Relaxed surfaces of Na2PaI6 (Pnnm)

Miller indices refer to the conventional cell with roughly a = 7.1 Å, b = 7.5 Å, c = 13.7 Å. A slab's termination, or an adsorbate's site, needn't be the most stable one. Unless it was free, the lattice is the bulk crystal's, which may come from another functional.

A (110) slab (24 I, 8 Na and 4 Pa atoms, net moment 4 μB), relaxed in r2SCAN+rVV10:
36
Lattice="10.3998 0 0 0 13.4783 0 0 0 26.6057" pbc="T T F"
I 10.353 0 7.837
I 6.288 4.531 8.603
I 6.288 8.947 8.603
I 2.911 6.739 10.053
I 2.836 2.165 10.183
I 2.836 11.313 10.183
Pa 5.949 6.739 10.599
Pa 0.719 0 10.659
Na 0.783 4.494 10.742
Na 0.783 8.984 10.742
Na 5.955 2.351 10.853
Na 5.955 11.128 10.853
I 8.976 6.739 11.12
I 9.095 2.206 11.252
I 9.095 11.273 11.252
I 5.554 4.67 12.807
I 5.554 8.808 12.807
I 5.627 0 12.926
I 1.425 0 13.68
I 1.498 4.67 13.798
I 1.498 8.808 13.798
I 8.357 2.206 15.354
I 8.357 11.273 15.354
I 8.476 6.739 15.486
Na 1.098 2.351 15.753
Na 1.098 11.128 15.753
Pa 6.333 0 15.947
Na 6.269 4.494 15.864
Na 6.269 8.984 15.864
Pa 1.104 6.739 16.007
I 4.217 2.165 16.422
I 4.217 11.313 16.422
I 4.141 6.739 16.553
I 0.764 4.531 18.003
I 0.764 8.947 18.003
I 7.099 0 18.768

A (110) slab with CO added as an adsorbate (1 C, 24 I, 8 Na, 1 O and 4 Pa atoms, net moment 4 μB), relaxed in r2SCAN+rVV10 with the first 18 atoms held:
38
Lattice="10.3998 0 0 0 13.4783 0 0 0 26.6057" pbc="T T F"
I 10.353 0 6.587
I 6.288 4.531 7.353
I 6.288 8.947 7.353
I 2.911 6.739 8.803
I 2.836 2.165 8.933
I 2.836 11.313 8.933
Pa 5.949 6.739 9.349
Pa 0.719 0 9.409
Na 0.783 4.494 9.492
Na 0.783 8.984 9.492
Na 5.955 2.351 9.603
Na 5.955 11.128 9.603
I 8.976 6.739 9.87
I 9.095 2.206 10.002
I 9.095 11.273 10.002
I 5.554 4.67 11.557
I 5.554 8.808 11.557
I 5.627 0 11.676
I 1.393 13.477 12.428
I 1.458 4.668 12.595
I 1.458 8.814 12.597
I 8.226 2.481 13.964
I 8.221 10.991 13.961
I 8.361 6.738 14.25
Na 1.066 2.299 14.555
Na 1.06 11.181 14.562
Na 6.04 4.562 14.651
Na 6.036 8.911 14.652
Pa 6.521 13.476 14.69
Pa 0.972 6.74 14.784
I 4.251 2.075 15.126
I 4.248 11.401 15.123
C 8.965 13.474 15.378
I 3.99 6.736 15.465
O 10.066 13.472 15.703
I 0.628 4.508 16.764
I 0.628 8.967 16.768
I 6.914 13.474 17.625

A (110) slab with CO added as an adsorbate (1 C, 24 I, 8 Na, 1 O and 4 Pa atoms, net moment 4 μB), relaxed in r2SCAN+rVV10 with the first 18 atoms held:
38
Lattice="10.3998 0 0 0 13.4783 0 0 0 26.6057" pbc="T T F"
I 10.353 0 6.587
I 6.288 4.531 7.353
I 6.288 8.947 7.353
I 2.911 6.739 8.803
I 2.836 2.165 8.933
I 2.836 11.313 8.933
Pa 5.949 6.739 9.349
Pa 0.719 0 9.409
Na 0.783 4.494 9.492
Na 0.783 8.984 9.492
Na 5.955 2.351 9.603
Na 5.955 11.128 9.603
I 8.976 6.739 9.87
I 9.095 2.206 10.002
I 9.095 11.273 10.002
I 5.554 4.67 11.557
I 5.554 8.808 11.557
I 5.627 0 11.676
I 1.503 0 12.392
I 1.438 4.765 12.646
I 1.437 8.709 12.647
I 8.368 2.166 14.034
I 8.369 11.312 14.032
Na 1.14 2.303 14.366
I 8.473 6.738 14.412
Na 1.141 11.173 14.364
Na 6.337 4.45 14.599
Na 6.338 9.027 14.598
Pa 6.341 0 14.691
Pa 1.111 6.737 15.013
I 4.235 2.176 15.19
I 4.199 6.739 15.185
I 4.236 11.301 15.189
I 0.504 4.227 16.664
I 0.505 9.25 16.664
C 1.959 6.735 17.449
I 7.165 13.476 17.499
O 2.365 6.735 18.507
